Relaxed surfaces of AlCo2Fe2 (I4/mmm)

Miller indices refer to the conventional cell with roughly a = 2.8 Å, c = 14.3 Å. A slab's termination, or an adsorbate's site, needn't be the most stable one. Unless it was free, the lattice is the bulk crystal's, which may come from another functional.

A (105) slab (6 Al, 12 Co and 12 Fe atoms, net moment 50.4 μB), relaxed in r2SCAN:
30
Lattice="2.8399 0 0 -1.42 10.0816 0 0 0 24.2926" pbc="T T F"
Co 0 4.019 7.1
Al 1.42 6.062 7.103
Co 0 8.15 7.146
Fe 1.42 10.07 7.096
Fe 1.42 2.09 7.173
Fe 1.42 0.086 9.146
Co 0 2.035 9.091
Al 1.42 4.089 9.12
Fe 1.42 8.084 9.072
Co 0 6.135 9.18
Co 0 0.026 11.095
Al 1.42 2.08 11.143
Fe 1.42 6.084 11.11
Co 0 4.129 11.177
Fe 0 8.163 11.17
Al 1.42 0.083 13.15
Fe 1.42 4.081 13.122
Co 1.42 8.116 13.116
Co 0 2.137 13.198
Fe 0 6.161 13.183
Fe 1.42 2.077 15.146
Co 1.42 6.11 15.113
Co 0 0.128 15.201
Fe 0 4.161 15.221
Al 0 8.156 15.173
Fe 1.42 0.073 17.12
Co 1.42 4.095 17.146
Fe 0 2.174 17.196
Al 0 6.182 17.189
Co 1.42 8.226 17.193

A (103) slab (5 Al, 10 Co and 10 Fe atoms, net moment 42.5 μB), relaxed in r2SCAN:
25
Lattice="2.8399 0 0 -1.42 8.3293 0 0 0 25.9022" pbc="T T F"
Fe 0 2.5 7.201
Co 1.42 0.628 7.619
Al 1.42 6.892 8.073
Co 0 4.858 8.474
Fe 1.42 3.036 9.098
Fe 0 0.989 9.517
Co 0 7.441 10.059
Al 1.42 5.419 10.465
Co 0 3.426 10.996
Fe 1.42 1.557 11.531
Fe 1.42 7.848 11.949
Co 0 5.969 12.467
Al 1.42 3.972 12.951
Co 0 1.975 13.435
Fe 1.42 0.096 13.953
Fe 1.42 6.387 14.372
Co 0 4.518 14.907
Al 1.42 2.525 15.437
Co 0 0.503 15.843
Fe 0 6.955 16.385
Fe 1.42 4.908 16.804
Co 0 3.086 17.429
Al 1.42 1.052 17.83
Co 1.42 7.316 18.284
Fe 0 5.444 18.701

A (104) slab (10 Al, 20 Co and 20 Fe atoms, net moment 84.6 μB), relaxed in r2SCAN:
50
Lattice="2.8399 0 0 0 18.2747 0 0 0 25.0991" pbc="T T F"
Fe 0 2.263 7.216
Co 1.42 0.356 7.384
Al 0 16.528 7.547
Co 1.42 14.48 7.747
Fe 0 12.563 8.041
Fe 1.42 10.465 8.21
Co 0 8.558 8.465
Al 1.42 6.474 8.657
Co 0 4.419 8.8
Fe 1.42 2.535 9.17
Fe 0 0.455 9.312
Co 1.42 16.799 9.6
Al 0 14.761 9.749
Co 1.42 12.714 9.953
Fe 0 10.782 10.24
Fe 1.42 8.705 10.387
Co 0 6.776 10.705
Al 1.42 4.714 10.848
Co 0 2.675 11.103
Fe 1.42 0.751 11.378
Fe 0 16.956 11.525
Co 1.42 15.02 11.785
Al 0 12.977 11.982
Co 1.42 10.936 12.19
Fe 0 9.009 12.466
Fe 1.42 6.929 12.633
Co 0 5.001 12.909
Al 1.42 2.96 13.117
Co 0 0.918 13.314
Fe 1.42 17.256 13.574
Fe 0 15.186 13.721
Co 1.42 13.263 13.996
Al 0 11.223 14.251
Co 1.42 9.161 14.394
Fe 0 7.232 14.712
Fe 1.42 5.156 14.859
Co 0 3.224 15.146
Al 1.42 1.177 15.35
Co 0 17.414 15.499
Fe 1.42 15.483 15.787
Fe 0 13.402 15.929
Co 1.42 11.519 16.299
Al 0 9.464 16.442
Co 1.42 7.379 16.634
Fe 0 5.473 16.889
Fe 1.42 3.375 17.058
Co 0 1.457 17.352
Al 1.42 17.684 17.552
Co 0 15.581 17.715
Fe 1.42 13.675 17.883

A (106) slab (12 Al, 24 Co and 24 Fe atoms, net moment 101.5 μB), relaxed in r2SCAN with the first 23 atoms held:
60
Lattice="2.8399 0 0 0 22.2547 0 0 0 24.8791" pbc="T T F"
Fe 0 13.92 10.394
Co 1.42 15.865 10.502
Al 0 17.906 10.724
Co 1.42 19.946 10.945
Fe 0 21.892 11.053
Fe 1.42 1.705 11.308
Co 0 3.651 11.415
Al 1.42 5.691 11.637
Co 0 7.732 11.858
Fe 1.42 9.677 11.966
Fe 0 11.746 12.221
Co 1.42 13.691 12.329
Al 0 15.731 12.55
Co 1.42 17.772 12.772
Fe 0 19.717 12.88
Fe 1.42 21.786 13.134
Co 0 1.476 13.242
Al 1.42 3.517 13.464
Co 0 5.557 13.685
Fe 1.42 7.503 13.793
Fe 0 9.571 14.048
Co 1.42 11.516 14.156
Al 0 13.557 14.377
Al 0 0.132 7.103
Co 1.42 2.118 7.323
Fe 0 4.012 7.427
Fe 1.42 6.085 7.689
Co 0 8.005 7.793
Al 1.42 10.034 7.978
Co 0 12.1 8.217
Fe 1.42 14.011 8.338
Fe 0 16.082 8.594
Co 1.42 18.002 8.701
Al 0 20.032 8.877
Co 1.42 22.073 9.094
Fe 0 1.823 9.232
Fe 1.42 3.893 9.481
Co 0 5.839 9.594
Al 1.42 7.879 9.807
Co 0 9.907 10.051
Fe 1.42 11.857 10.127
Co 1.42 15.597 14.598
Fe 0 17.542 14.711
Fe 1.42 19.608 14.978
Co 0 21.559 15.05
Al 1.42 1.337 15.297
Co 0 3.378 15.508
Fe 1.42 5.323 15.608
Fe 0 7.404 15.867
Co 1.42 9.327 16.001
Al 0 11.402 16.204
Co 1.42 13.439 16.401
Fe 0 15.369 16.502
Fe 1.42 17.456 16.764
Co 0 19.372 16.89
Al 1.42 21.45 17.122
Co 0 1.233 17.314
Fe 1.42 3.165 17.416
Fe 0 5.264 17.645
Co 1.42 7.167 17.721

A (106) slab (12 Al, 24 Co and 24 Fe atoms, net moment 101.5 μB), relaxed in r2SCAN:
60
Lattice="2.8399 0 0 0 22.2547 0 0 0 24.8457" pbc="T T F"
Fe 0 7.476 7.126
Co 1.42 9.331 7.217
Al 0 11.387 7.404
Co 1.42 13.458 7.635
Fe 0 15.369 7.773
Fe 1.42 17.443 8.044
Co 0 19.361 8.157
Al 1.42 21.382 8.321
Co 0 1.192 8.524
Fe 1.42 3.104 8.634
Fe 0 5.201 8.841
Co 1.42 7.167 8.979
Al 0 9.23 9.248
Co 1.42 11.264 9.474
Fe 0 13.212 9.546
Fe 1.42 15.273 9.826
Co 0 17.212 9.953
Al 1.42 19.247 10.172
Fe 1.42 0.975 10.44
Co 0 21.278 10.398
Fe 0 3.048 10.679
Co 1.42 4.997 10.774
Al 0 7.04 11.039
Co 1.42 9.074 11.278
Fe 0 11.029 11.39
Fe 1.42 13.094 11.64
Co 0 15.036 11.761
Al 1.42 17.077 12.007
Co 0 19.112 12.227
Fe 1.42 21.06 12.314
Fe 0 0.873 12.531
Co 1.42 2.82 12.619
Al 0 4.856 12.838
Co 1.42 6.897 13.085
Fe 0 8.839 13.206
Fe 1.42 10.904 13.456
Co 0 12.859 13.568
Al 1.42 14.893 13.807
Co 0 16.936 14.072
Fe 1.42 18.884 14.167
Co 1.42 0.655 14.448
Fe 0 20.958 14.406
Al 0 2.686 14.673
Co 1.42 4.721 14.892
Fe 0 6.66 15.02
Fe 1.42 8.721 15.299
Co 0 10.669 15.372
Al 1.42 12.703 15.598
Co 0 14.766 15.867
Fe 1.42 16.732 16.005
Fe 0 18.828 16.212
Co 1.42 20.74 16.322
Al 0 0.551 16.525
Co 1.42 2.571 16.689
Fe 0 4.49 16.802
Fe 1.42 6.563 17.073
Co 0 8.475 17.211
Al 1.42 10.545 17.442
Co 0 12.602 17.629
Fe 1.42 14.457 17.72

A (111) slab (11 Al, 22 Co and 22 Fe atoms, net moment 92.3 μB), relaxed in r2SCAN:
55
Lattice="4.0163 0 0 -2.0081 14.4552 0 0 0 24.8657" pbc="T T F"
Fe 0 11.487 7.181
Co 2.008 12.816 7.37
Al 0 14.241 7.403
Co 0 1.214 7.744
Fe 2.008 2.495 7.908
Fe 0 4.052 8.109
Co 2.008 5.33 8.302
Al 0 6.825 8.359
Co 2.008 8.267 8.679
Fe 0 9.558 8.858
Fe 2.008 11.073 8.944
Co 0 12.437 9.26
Al 2.008 13.913 9.504
Co 2.008 0.922 9.685
Fe 0 2.253 9.854
Fe 2.008 3.747 10.058
Co 0 5.072 10.245
Al 2.008 6.534 10.447
Co 0 7.984 10.641
Fe 2.008 9.309 10.8
Fe 0 10.82 11.017
Co 2.008 12.131 11.212
Al 0 13.622 11.469
Co 0 0.653 11.663
Fe 2.008 1.968 11.855
Fe 0 3.469 12.059
Co 2.008 4.78 12.234
Al 0 6.251 12.433
Co 2.008 7.722 12.632
Fe 0 9.033 12.807
Fe 2.008 10.534 13.011
Co 0 11.849 13.203
Al 2.008 13.336 13.397
Co 2.008 0.372 13.654
Fe 0 1.682 13.848
Fe 2.008 3.193 14.066
Co 0 4.518 14.225
Al 2.008 5.968 14.418
Co 0 7.43 14.62
Fe 2.008 8.755 14.807
Fe 0 10.25 15.012
Co 2.008 11.581 15.18
Al 0 13.044 15.362
Co 0 0.065 15.606
Fe 2.008 1.43 15.921
Fe 0 2.944 16.008
Co 2.008 4.236 16.187
Al 0 5.677 16.507
Co 2.008 7.173 16.564
Fe 0 8.45 16.757
Fe 2.008 10.008 16.958
Co 0 11.289 17.121
Al 2.008 12.717 17.463
Co 0 14.141 17.496
Fe 0 1.015 17.685

A (1 0 11) slab (9 Al, 18 Co and 18 Fe atoms, net moment 77 μB), relaxed in r2SCAN:
45
Lattice="2.8399 0 0 -1.42 17.1815 0 0 0 24.459" pbc="T T F"
Co 0 3.553 7.159
Fe 0 9.955 7.376
Al 0 16.381 7.553
Fe 1.42 5.372 7.729
Co 1.42 11.723 7.946
Co 0 1.076 8.242
Fe 0 7.335 8.453
Al 0 13.661 8.66
Fe 1.42 2.874 8.9
Co 1.42 9.199 9.097
Co 1.42 15.576 9.387
Fe 0 4.801 9.686
Al 0 11.121 9.887
Fe 1.42 0.291 10.04
Co 1.42 6.65 10.275
Co 1.42 13.034 10.631
Fe 0 2.206 10.866
Al 0 8.549 11.049
Fe 0 14.881 11.232
Co 1.42 4.055 11.485
Co 1.42 10.458 11.807
Fe 1.42 16.8 12.017
Al 0 5.963 12.229
Fe 0 12.308 12.442
Co 1.42 1.469 12.652
Co 1.42 7.871 12.974
Fe 1.42 14.228 13.227
Al 0 3.378 13.41
Fe 0 9.721 13.593
Co 0 16.074 13.828
Co 1.42 5.277 14.184
Fe 1.42 11.636 14.419
Al 0 0.806 14.572
Fe 0 7.126 14.773
Co 0 13.532 15.071
Co 1.42 2.728 15.362
Fe 1.42 9.053 15.559
Al 1.42 15.448 15.799
Fe 0 4.592 16.006
Co 0 10.851 16.217
Co 1.42 0.204 16.513
Fe 1.42 6.555 16.73
Al 1.42 12.728 16.906
Fe 0 1.971 17.083
Co 0 8.374 17.3

A (107) slab (7 Al, 14 Co and 14 Fe atoms, net moment 59.2 μB), relaxed in r2SCAN with the first 13 atoms held:
35
Lattice="2.8399 0 0 -1.42 12.2487 0 0 0 25.3837" pbc="T T F"
Co 0 9.658 10.762
Fe 1.42 11.59 11.015
Fe 1.42 1.385 11.423
Co 0 3.316 11.676
Al 1.42 5.335 12.049
Co 0 7.353 12.422
Fe 1.42 9.285 12.674
Fe 0 11.329 13.083
Co 0 1.012 13.335
Al 1.42 3.03 13.708
Co 0 5.049 14.081
Fe 1.42 6.98 14.334
Fe 0 9.024 14.742
Al 0 0.124 7.11
Co 1.42 2.085 7.478
Fe 0 3.964 7.725
Fe 1.42 5.997 8.136
Co 0 7.893 8.383
Al 1.42 9.9 8.705
Co 0 11.915 9.074
Fe 0 1.653 9.361
Fe 1.42 3.695 9.766
Co 0 5.625 10.023
Al 1.42 7.645 10.387
Co 1.42 10.961 14.976
Al 1.42 0.72 15.375
Co 0 2.741 15.737
Fe 1.42 4.675 15.981
Fe 0 6.731 16.396
Co 1.42 8.641 16.671
Al 0 10.697 17.02
Co 0 0.467 17.381
Fe 1.42 2.389 17.621
Fe 0 4.465 18.008
Co 1.42 6.355 18.227

A (107) slab (7 Al, 14 Co and 14 Fe atoms, net moment 59.3 μB), relaxed in r2SCAN:
35
Lattice="2.8399 0 0 -1.42 12.2487 0 0 0 25.3483" pbc="T T F"
Fe 0 6.77 7.154
Co 1.42 8.611 7.374
Al 0 10.644 7.695
Co 0 0.439 8.06
Fe 1.42 2.333 8.334
Fe 0 4.394 8.706
Co 1.42 6.338 8.984
Al 0 8.372 9.392
Co 1.42 10.385 9.754
Fe 1.42 0.073 9.956
Fe 0 2.116 10.369
Co 1.42 4.047 10.62
Al 0 6.061 11.033
Co 1.42 8.073 11.407
Fe 0 10.015 11.649
Fe 1.42 12.059 12.035
Co 1.42 1.741 12.286
Al 0 3.756 12.674
Co 1.42 5.77 13.062
Fe 0 7.701 13.313
Fe 1.42 9.745 13.699
Co 0 11.688 13.942
Al 0 1.45 14.316
Co 1.42 3.464 14.729
Fe 0 5.396 14.979
Fe 1.42 7.438 15.392
Co 0 9.376 15.594
Al 1.42 11.388 15.956
Co 1.42 1.173 16.364
Fe 0 3.118 16.642
Fe 1.42 5.179 17.014
Co 0 7.073 17.288
Al 1.42 9.116 17.653
Co 0 11.15 17.974
Fe 0 0.742 18.194

A (3 1 10) slab (14 Al, 28 Co and 28 Fe atoms, net moment 119.2 μB), relaxed in r2SCAN:
70
Lattice="8.4495 0 0 0 8.9807 0 0 0 24.0836" pbc="T T F"
Al 6.659 7.163 7.123
Fe 3.254 1.672 7.207
Fe 1.468 3.505 7.157
Co 4.899 8.874 7.25
Co 8.345 5.313 7.251
Fe 0.959 0.881 7.842
Al 6.075 4.499 7.849
Co 7.843 2.688 7.888
Co 4.379 6.297 7.853
Fe 2.753 8.057 7.887
Co 3.832 3.621 8.518
Co 7.282 0.043 8.604
Al 5.589 1.838 8.601
Fe 2.25 5.426 8.593
Fe 0.464 7.235 8.566
Co 3.402 0.876 9.366
Fe 1.787 2.686 9.402
Fe 0.02 4.471 9.374
Co 6.867 6.276 9.446
Al 5.13 8.043 9.45
Fe 1.291 0.006 10.149
Fe 7.971 1.799 10.095
Al 4.631 5.383 10.131
Co 2.892 7.182 10.095
Co 6.366 3.6 10.177
Co 5.88 0.907 10.937
Al 4.151 2.702 10.893
Co 2.416 4.492 10.854
Fe 0.814 6.288 10.921
Fe 7.497 8.096 10.868
Co 1.951 1.793 11.637
Fe 0.34 3.583 11.697
Fe 7.028 5.381 11.652
Co 5.415 7.177 11.713
Al 3.679 8.977 11.683
Fe 8.298 0.905 12.432
Fe 6.536 2.703 12.387
Co 4.926 4.493 12.447
Al 3.197 6.29 12.401
Co 1.461 8.09 12.371
Co 0.997 5.379 13.147
Co 4.46 1.795 13.229
Al 2.725 3.584 13.191
Fe 7.828 7.172 13.216
Fe 6.062 8.979 13.163
Co 0.511 2.686 13.907
Fe 5.585 6.28 13.935
Al 2.245 0.903 13.952
Fe 7.355 4.488 13.989
Co 3.985 8.085 13.989
Co 0.009 0.01 14.638
Al 1.746 7.225 14.634
Fe 6.857 1.815 14.709
Fe 5.089 3.601 14.682
Co 3.475 5.411 14.718
Fe 4.627 0.86 15.491
Al 1.287 4.449 15.483
Co 8.044 6.243 15.48
Fe 6.413 8.032 15.517
Co 3.045 2.665 15.565
Al 0.801 1.788 16.235
Co 7.482 3.599 16.196
Fe 5.917 5.406 16.241
Fe 4.123 7.21 16.196
Co 2.497 8.97 16.231
Co 6.981 0.974 16.833
Co 1.978 6.393 16.834
Fe 5.408 2.782 16.926
Fe 3.622 4.615 16.876
Al 0.217 8.104 16.96

A (307) slab (12 Al, 24 Co and 24 Fe atoms, net moment 103.4 μB), relaxed in r2SCAN:
60
Lattice="2.8399 0 0 -1.42 23.6616 0 0 0 24.9218" pbc="T T F"
Co 0 7.992 7.173
Fe 0 1.48 7.37
Al 1.42 5.899 7.744
Co 0 23.32 7.966
Fe 0 10.264 8.246
Fe 0 16.882 8.161
Co 0 3.926 8.376
Al 1.42 21.311 8.61
Co 1.42 15.06 8.74
Fe 1.42 8.424 8.981
Fe 1.42 2.184 9.212
Co 0 19.328 9.208
Al 0 13.023 9.334
Co 0 6.63 9.683
Fe 0 0.201 9.824
Co 1.42 11.058 9.99
Fe 1.42 17.576 10.012
Al 1.42 4.673 10.308
Co 0 22.048 10.535
Fe 0 15.571 10.597
Fe 0 9.258 10.862
Co 0 2.769 11.063
Al 1.42 20.074 11.133
Co 1.42 13.734 11.289
Fe 1.42 7.257 11.508
Fe 1.42 0.964 11.78
Co 0 18.154 11.867
Al 0 11.8 11.952
Co 0 5.433 12.233
Fe 1.42 22.641 12.378
Fe 1.42 16.331 12.544
Co 1.42 9.877 12.688
Al 1.42 3.51 12.97
Fe 0 14.346 13.142
Co 0 20.818 13.055
Fe 0 8.054 13.414
Co 0 1.576 13.633
Al 1.42 18.898 13.789
Co 1.42 12.541 13.859
Fe 1.42 6.053 14.06
Fe 0 23.401 14.325
Co 0 16.924 14.387
Al 0 10.637 14.614
Co 0 4.253 14.932
Fe 1.42 21.396 14.91
Fe 1.42 15.109 15.098
Co 1.42 8.681 15.238
Al 1.42 2.287 15.588
Fe 0 13.127 15.71
Co 0 19.644 15.714
Fe 0 6.886 15.94
Co 0 0.251 16.182
Al 1.42 17.661 16.312
Co 1.42 11.385 16.545
Fe 1.42 5.047 16.676
Fe 0 22.09 16.76
Co 0 15.652 16.956
Al 0 9.411 17.178
Fe 1.42 13.83 17.551
Co 1.42 7.318 17.749

A (325) slab (14 Al, 28 Co and 28 Fe atoms, net moment 119.1 μB), relaxed in r2SCAN:
70
Lattice="7.4339 0 0 0.5425 10.2252 0 0 0 24.0396" pbc="T T F"
Al 7.508 7.85 7.064
Fe 4.285 1.636 7.174
Fe 2.762 3.72 7.2
Co 1.492 5.784 7.194
Co 6.143 9.863 7.254
Al 6.974 1.634 7.748
Fe 2.696 7.723 7.83
Co 5.457 3.602 7.88
Fe 4.199 5.675 7.865
Co 1.422 9.759 7.898
Fe 2.141 1.475 8.534
Co 5.432 7.642 8.515
Co 0.866 3.528 8.588
Al 6.863 5.553 8.57
Fe 4.15 9.652 8.584
Co 4.945 1.283 9.359
Fe 3.644 3.334 9.374
Fe 2.19 5.392 9.361
Co 0.897 7.421 9.391
Al 6.924 9.47 9.437
Co 0.338 1.173 10.129
Al 6.349 3.211 10.136
Co 4.917 5.267 10.092
Fe 3.637 7.316 10.106
Fe 2.171 9.357 10.093
Fe 3.093 1.019 10.881
Fe 1.621 3.075 10.856
Co 0.343 5.116 10.896
Al 6.343 7.155 10.868
Co 4.913 9.203 10.863
Co 4.377 2.913 11.627
Fe 1.637 7.006 11.632
Al 5.814 0.869 11.657
Fe 3.094 4.956 11.665
Co 7.785 9.042 11.682
Fe 1.085 0.738 12.374
Co 7.236 2.781 12.413
Al 5.799 4.825 12.382
Co 4.37 6.878 12.357
Fe 3.085 8.913 12.407
Co 3.836 0.578 13.144
Fe 2.558 2.619 13.184
Fe 1.086 4.675 13.159
Co 7.242 6.716 13.177
Al 5.812 8.764 13.171
Co 6.696 0.427 13.948
Al 5.264 2.483 13.904
Co 3.841 4.521 13.911
Fe 2.551 6.563 13.947
Fe 1.084 8.603 13.934
Al 5.232 6.45 14.603
Co 3.825 8.499 14.649
Fe 1.989 0.302 14.679
Fe 0.535 2.36 14.666
Co 6.668 4.411 14.68
Al 4.75 0.141 15.47
Co 3.313 2.166 15.452
Fe 2.038 4.219 15.506
Fe 0.571 6.267 15.456
Co 6.723 8.277 15.525
Co 3.299 6.16 16.142
Fe 7.414 0.019 16.175
Co 6.156 2.092 16.159
Fe 2.026 8.197 16.209
Al 4.639 4.06 16.292
Fe 1.417 1.974 16.84
Co 6.012 6.056 16.786
Co 3.23 10.135 16.846
Fe 7.328 4.058 16.866
Al 4.648 8.069 16.976

A (112) slab (6 Al, 12 Co and 12 Fe atoms, net moment 49.8 μB), relaxed in r2SCAN:
30
Lattice="4.0163 0 0 0 7.4339 0 0 0 25.3288" pbc="T T F"
Fe 0 3.7 7.203
Co 2.008 5 7.547
Al 0 6.417 7.778
Co 2.008 0.354 8.268
Fe 0 1.601 8.623
Fe 2.008 3.072 8.894
Co 0 4.384 9.383
Al 2.008 5.817 9.8
Co 0 7.231 10.181
Fe 2.008 1.088 10.51
Fe 0 2.555 10.924
Co 2.008 3.825 11.28
Al 0 5.264 11.722
Co 2.008 6.703 12.105
Fe 0 0.548 12.467
Fe 2.008 2.004 12.861
Co 0 3.283 13.224
Al 2.008 4.722 13.606
Co 0 6.161 14.049
Fe 2.008 7.431 14.405
Fe 0 1.463 14.819
Co 2.008 2.754 15.148
Al 0 4.169 15.529
Co 2.008 5.601 15.945
Fe 0 6.913 16.434
Fe 2.008 0.951 16.706
Co 0 2.198 17.061
Al 2.008 3.568 17.551
Co 0 4.986 17.782
Fe 2.008 6.286 18.126

A (2 1 11) slab (12 Al, 24 Co and 24 Fe atoms, net moment 102.6 μB), relaxed in r2SCAN:
60
Lattice="6.3503 0 0 1.9051 10.0013 0 0 0 24.7947" pbc="T T F"
Co 1.909 3.784 7.212
Fe 0.633 0.01 7.367
Al 1.254 6.226 7.433
Fe 6.276 2.444 7.603
Co 6.968 8.607 7.808
Co 5.704 4.716 7.995
Fe 4.406 0.866 8.169
Al 5.078 7.112 8.301
Fe 3.851 3.311 8.515
Co 4.463 9.475 8.675
Co 3.194 5.565 8.839
Fe 1.927 1.765 8.951
Al 2.547 7.972 9.198
Fe 1.261 4.186 9.369
Co 6.349 0.37 9.541
Co 6.993 6.477 9.832
Fe 5.722 2.646 9.986
Al 6.354 8.865 10.152
Fe 5.087 5.08 10.267
Co 3.801 1.259 10.436
Co 4.445 7.36 10.707
Fe 3.171 3.541 10.892
Al 3.805 9.76 11.044
Fe 2.545 5.957 11.175
Co 1.276 2.145 11.341
Co 1.909 8.255 11.612
Fe 6.985 4.434 11.804
Al 5.716 0.646 11.954
Fe 6.349 6.853 12.102
Co 5.081 3.035 12.269
Co 5.714 9.141 12.525
Fe 4.447 5.322 12.693
Al 3.175 1.528 12.841
Fe 3.81 7.742 12.99
Co 2.536 3.92 13.182
Co 1.264 0.03 13.454
Fe 1.901 6.219 13.62
Al 0.64 2.415 13.751
Fe 7.625 8.634 13.903
Co 6.351 4.816 14.088
Co 5.09 0.915 14.359
Fe 5.709 7.096 14.528
Al 4.442 3.311 14.643
Fe 5.073 9.53 14.809
Co 3.802 5.699 14.963
Co 2.542 1.804 15.254
Fe 3.184 7.989 15.426
Al 1.898 4.204 15.596
Fe 0.613 0.41 15.844
Co 7.601 6.611 15.955
Co 6.332 2.701 16.12
Fe 6.945 8.864 16.28
Al 5.718 5.063 16.494
Fe 4.484 1.308 16.626
Co 5.092 7.46 16.8
Co 3.828 3.568 16.987
Fe 4.519 9.732 17.192
Fe 1.907 2.164 17.427
Al 3.191 5.949 17.362
Co 2.536 8.391 17.583
